Relaxed structures from a DFT study of these cases:
- Ga in place of one Mo atom 1.2 Å below the Si-terminated hexagonal MoSi2(10-11) surface
- Ga in place of one Mo atom 1.7 Å below the Si-terminated hexagonal MoSi2(10-11) surface
- Ga in place of one Mo atom 2.4 Å below the Si-terminated hexagonal MoSi2(10-11) surface
- Ga in place of one Mo atom 4.6 Å below the Si-terminated hexagonal MoSi2(10-11) surface

They can include metastable forms, forms that only their symmetry keeps from distorting, and reference structures, such as a clean host or a free molecule. Many lattices were held, and may come from another functional. Learned potentials proposed many of the starting structures, and made any amorphous part.

A slab (1 Ga, 17 Mo and 40 Si atoms), relaxed in rev-vdW-DF2 with the first 18 atoms held:
58
Lattice="8.0505 0 0 -2.6412 8.8361 0 0 0 23.8" pbc="T T F"
Si 4.406 2.539 5.5
Si 6.859 3.272 5.518
Si 3.085 6.957 5.5
Si 5.538 7.69 5.518
Si 1.932 0.578 6.096
Si 0.611 4.996 6.096
Mo 4.406 0.114 6.648
Si 6.879 0.835 6.639
Mo 3.085 4.532 6.648
Si 5.559 5.253 6.639
Mo 0.622 2.592 7.217
Mo -0.699 7.01 7.217
Si 3.085 2.107 7.795
Mo 5.548 2.862 7.786
Si 1.764 6.525 7.795
Mo 4.228 7.28 7.786
Si 0.632 0.189 8.338
Si -0.689 4.607 8.338
Si 5.505 0.479 8.891
Si 1.745 4.176 8.873
Si 4.18 4.899 8.893
Si 0.433 8.59 8.87
Si 7.318 2.184 9.5
Si 5.99 6.602 9.495
Si 2.892 6.864 10.045
Mo 1.732 1.722 10.082
Si 4.202 2.441 10.055
Mo 0.407 6.136 10.065
Mo 5.982 4.214 10.608
Mo 4.674 8.632 10.601
Mo 4.194 0.04 11.186
Si 0.388 3.704 11.214
Mo 2.863 4.467 11.193
Si -0.921 8.128 11.192
Si 5.987 1.783 11.706
Si 4.664 6.21 11.755
Si -0.957 5.766 12.324
Si 0.377 1.314 12.421
Si 2.813 2.136 12.412
Si 1.514 6.486 12.376
Si 4.627 3.835 12.984
Si 3.273 8.235 12.989
Mo 7.042 3.284 13.402
Mo -2.287 7.774 13.357
Si 1.516 4.011 13.515
Si 0.154 8.448 13.476
Mo 4.544 1.37 14.088
Mo 3.352 5.829 14.087
Mo 0.147 6.033 14.534
Si 7.069 0.994 14.59
Si 5.802 5.274 14.851
Si 1.908 7.791 15.178
Si 3.487 3.526 15.276
Ga 2.057 1.391 15.59
Si 4.527 7.663 15.725
Si 5.907 2.95 15.804
Si 0.25 3.516 15.767
Si -1.18 7.721 15.82

A slab (1 Ga, 17 Mo and 40 Si atoms), relaxed in rev-vdW-DF2 with the first 18 atoms held:
58
Lattice="8.0505 0 0 -2.6412 8.8361 0 0 0 23.8" pbc="T T F"
Si 4.406 2.539 5.5
Si 6.859 3.272 5.518
Si 3.085 6.957 5.5
Si 5.538 7.69 5.518
Si 1.932 0.578 6.096
Si 0.611 4.996 6.096
Mo 4.406 0.114 6.648
Si 6.879 0.835 6.639
Mo 3.085 4.532 6.648
Si 5.559 5.253 6.639
Mo 0.622 2.592 7.217
Mo -0.699 7.01 7.217
Si 3.085 2.107 7.795
Mo 5.548 2.862 7.786
Si 1.764 6.525 7.795
Mo 4.228 7.28 7.786
Si 0.632 0.189 8.338
Si -0.689 4.607 8.338
Si 5.497 0.471 8.899
Si 1.744 4.175 8.858
Si 4.184 4.891 8.889
Si 0.424 8.592 8.862
Si 7.301 2.174 9.51
Si 5.984 6.607 9.51
Si 2.89 6.862 10.032
Mo 1.717 1.715 10.084
Si 4.212 2.441 10.054
Mo 0.397 6.129 10.06
Mo 4.674 8.632 10.628
Mo 5.979 4.21 10.654
Mo 4.179 0.044 11.139
Mo 2.851 4.446 11.142
Si 0.368 3.701 11.194
Si -0.914 8.12 11.226
Si 6.005 1.79 11.768
Si 4.641 6.2 11.757
Si 1.453 6.542 12.341
Si 2.862 2.108 12.386
Si -0.972 5.754 12.355
Si 0.41 1.318 12.467
Si 3.264 8.173 12.924
Si 4.629 3.818 13.025
Si 1.541 4.02 13.365
Mo -2.296 7.771 13.411
Mo -0.946 3.289 13.565
Si 0.11 8.523 13.571
Mo 3.257 5.805 13.94
Mo 4.652 1.326 13.97
Mo 0.164 6.087 14.53
Si 7.116 0.85 14.59
Si 5.715 5.339 14.896
Si 1.973 7.822 15.124
Ga 2.978 2.772 15.306
Si 5.516 3.092 15.727
Si 0.886 4.026 15.737
Si 4.398 7.344 15.691
Si -1.309 7.469 16.01
Si -0.472 2.248 16.394

A slab (1 Ga, 17 Mo and 40 Si atoms), relaxed in rev-vdW-DF2 with the first 18 atoms held:
58
Lattice="8.0505 0 0 -2.6412 8.8361 0 0 0 23.8" pbc="T T F"
Si 4.406 2.539 5.5
Si 6.859 3.272 5.518
Si 3.085 6.957 5.5
Si 5.538 7.69 5.518
Si 1.932 0.578 6.096
Si 0.611 4.996 6.096
Mo 4.406 0.114 6.648
Si 6.879 0.835 6.639
Mo 3.085 4.532 6.648
Si 5.559 5.253 6.639
Mo 0.622 2.592 7.217
Mo -0.699 7.01 7.217
Si 3.085 2.107 7.795
Mo 5.548 2.862 7.786
Si 1.764 6.525 7.795
Mo 4.228 7.28 7.786
Si 0.632 0.189 8.338
Si -0.689 4.607 8.338
Si 5.495 0.48 8.891
Si 1.751 4.171 8.878
Si 4.18 4.906 8.893
Si 0.426 8.591 8.874
Si 7.308 2.182 9.498
Si 5.986 6.601 9.512
Mo 1.732 1.721 10.069
Si 4.209 2.439 10.05
Mo 0.416 6.135 10.073
Si 2.886 6.857 10.051
Mo 5.975 4.207 10.58
Mo 4.656 8.632 10.611
Mo 4.177 0.04 11.184
Si 0.387 3.718 11.209
Mo 2.85 4.486 11.213
Si -0.911 8.115 11.225
Si 5.942 1.782 11.742
Si 4.655 6.184 11.752
Si 0.339 1.368 12.305
Si -0.966 5.761 12.331
Si 2.797 2.093 12.371
Si 1.559 6.435 12.433
Si 3.298 8.174 13.005
Si 4.493 3.875 13.126
Mo 7.023 3.348 13.354
Mo -2.292 7.73 13.38
Si 1.501 4.105 13.547
Si 0.14 8.477 13.561
Mo 4.644 1.364 14.025
Mo 1.382 1.678 14.544
Mo 0.159 6.061 14.588
Si 7.079 0.939 14.673
Si 5.77 5.443 14.793
Si 1.992 7.852 15.12
Si 3.28 3.128 15.337
Si 5.751 3.135 15.722
Si 0.054 3.567 15.717
Si 4.426 7.203 15.748
Si -1.348 8.139 15.8
Ga 2.417 5.356 15.98

A slab (1 Ga, 17 Mo and 40 Si atoms), relaxed in rev-vdW-DF2 with the first 18 atoms held:
58
Lattice="8.0505 0 0 -2.6412 8.8361 0 0 0 23.8" pbc="T T F"
Si 4.406 2.539 5.5
Si 6.859 3.272 5.518
Si 3.085 6.957 5.5
Si 5.538 7.69 5.518
Si 1.932 0.578 6.096
Si 0.611 4.996 6.096
Mo 4.406 0.114 6.648
Si 6.879 0.835 6.639
Mo 3.085 4.532 6.648
Si 5.559 5.253 6.639
Mo 0.622 2.592 7.217
Mo -0.699 7.01 7.217
Si 3.085 2.107 7.795
Mo 5.548 2.862 7.786
Si 1.764 6.525 7.795
Mo 4.228 7.28 7.786
Si 0.632 0.189 8.338
Si -0.689 4.607 8.338
Si 1.76 4.185 8.845
Si 5.501 0.465 8.891
Si 4.199 4.885 8.894
Si 0.429 8.593 8.86
Si 7.292 2.173 9.502
Si 5.983 6.614 9.511
Si 4.204 2.435 10.039
Si 2.9 6.861 10.042
Mo 1.715 1.715 10.08
Mo 0.399 6.13 10.065
Mo 4.658 8.634 10.642
Mo 5.981 4.209 10.701
Si 0.452 3.718 11.094
Mo 4.193 0.016 11.169
Mo 2.866 4.467 11.166
Si -0.91 8.153 11.2
Si 5.912 1.763 11.799
Si 4.664 6.183 11.77
Si -0.929 5.894 12.3
Si 0.387 1.312 12.363
Si 2.827 2.061 12.364
Si 1.559 6.504 12.376
Si 4.589 3.779 12.941
Si 3.33 8.252 13.009
Ga -0.819 3.506 13.339
Mo -2.267 7.737 13.404
Si 0.22 8.458 13.506
Si 1.672 4.071 13.551
Mo 4.649 1.348 14.006
Mo 3.403 5.79 14.032
Mo 1.513 1.626 14.541
Mo 0.2 6.041 14.509
Si 7.172 0.786 14.893
Si 5.805 5.606 15.079
Si 3.352 3.334 15.22
Si 1.993 7.739 15.158
Si 5.942 3.084 15.518
Si 0.29 3.599 15.672
Si -1.062 8.027 15.741
Si 4.51 7.458 15.877

A slab (1 Ga, 17 Mo and 40 Si atoms), relaxed in rev-vdW-DF2 with the first 18 atoms held:
58
Lattice="8.0505 0 0 -2.6412 8.8361 0 0 0 23.8" pbc="T T F"
Si 4.406 2.539 5.5
Si 6.859 3.272 5.518
Si 3.085 6.957 5.5
Si 5.538 7.69 5.518
Si 1.932 0.578 6.096
Si 0.611 4.996 6.096
Mo 4.406 0.114 6.648
Si 6.879 0.835 6.639
Mo 3.085 4.532 6.648
Si 5.559 5.253 6.639
Mo 0.622 2.592 7.217
Mo -0.699 7.01 7.217
Si 3.085 2.107 7.795
Mo 5.548 2.862 7.786
Si 1.764 6.525 7.795
Mo 4.228 7.28 7.786
Si 0.632 0.189 8.338
Si -0.689 4.607 8.338
Si 5.501 0.473 8.897
Si 1.744 4.173 8.874
Si 4.185 4.89 8.89
Si 0.428 8.592 8.87
Si 7.301 2.172 9.486
Si 5.987 6.615 9.513
Si 4.223 2.421 10.048
Si 2.896 6.865 10.04
Mo 1.724 1.716 10.077
Mo 0.403 6.137 10.065
Mo 4.666 8.631 10.632
Mo 5.961 4.212 10.662
Mo 4.203 0.036 11.18
Si 0.364 3.685 11.188
Mo 2.855 4.469 11.173
Si -0.915 8.123 11.221
Si 4.666 6.184 11.747
Si 5.974 1.843 11.863
Si 0.352 1.405 12.343
Si 2.833 2.097 12.356
Si -0.95 5.727 12.368
Si 1.523 6.503 12.366
Si 4.696 3.789 12.928
Si 3.306 8.24 12.972
Si 1.449 4.073 13.432
Mo -2.281 7.737 13.398
Si 0.193 8.455 13.486
Mo 4.615 1.356 14.014
Mo 3.377 5.761 14.026
Mo 1.47 1.635 14.517
Mo 0.188 6.041 14.548
Si 7.124 0.847 14.702
Si 5.728 5.697 14.948
Si 3.209 3.374 15.105
Si 1.956 7.741 15.151
Si 0.431 3.59 15.566
Ga 5.696 2.934 15.74
Si -1.111 8.075 15.749
Si 4.47 7.561 15.859
Si -1.155 4.77 16.86

A slab (1 Ga, 17 Mo and 40 Si atoms), relaxed in rev-vdW-DF2 with the first 18 atoms held:
58
Lattice="8.0505 0 0 -2.6412 8.8361 0 0 0 23.8" pbc="T T F"
Si 4.406 2.539 5.5
Si 6.859 3.272 5.518
Si 3.085 6.957 5.5
Si 5.538 7.69 5.518
Si 1.932 0.578 6.096
Si 0.611 4.996 6.096
Mo 4.406 0.114 6.648
Si 6.879 0.835 6.639
Mo 3.085 4.532 6.648
Si 5.559 5.253 6.639
Mo 0.622 2.592 7.217
Mo -0.699 7.01 7.217
Si 3.085 2.107 7.795
Mo 5.548 2.862 7.786
Si 1.764 6.525 7.795
Mo 4.228 7.28 7.786
Si 0.632 0.189 8.338
Si -0.689 4.607 8.338
Si 5.508 0.466 8.886
Si 1.718 4.146 8.855
Si 4.243 4.921 8.85
Si 0.431 8.61 8.856
Si 7.316 2.17 9.492
Si 6.026 6.622 9.513
Si 4.271 2.39 10.002
Si 2.884 6.92 10.022
Mo 1.761 1.763 10.053
Mo 0.412 6.127 10.121
Mo 5.95 4.211 10.643
Mo 4.684 8.642 10.628
Mo 4.193 0.068 11.186
Si 0.343 3.754 11.159
Si -0.899 8.141 11.247
Ga 2.864 4.479 11.254
Si 5.993 1.823 11.76
Si 4.692 6.244 11.809
Si 0.387 1.382 12.333
Si 2.82 2.06 12.393
Si -0.93 5.795 12.378
Si 1.479 6.638 12.45
Si 3.336 8.3 13.034
Si 4.756 3.915 13.073
Mo -0.885 3.377 13.374
Mo -2.272 7.798 13.413
Si 0.21 8.54 13.584
Si 1.506 4.131 13.714
Mo 4.684 1.459 14.021
Mo 3.386 5.865 14.037
Mo 1.498 1.713 14.551
Mo 0.184 6.151 14.596
Si 7.147 0.959 14.799
Si 5.834 5.462 14.9
Si 3.341 3.386 15.174
Si 2.011 7.868 15.207
Si 5.887 3.125 15.716
Si 0.176 3.683 15.806
Si 4.523 7.522 15.791
Si -1.154 8.099 15.79
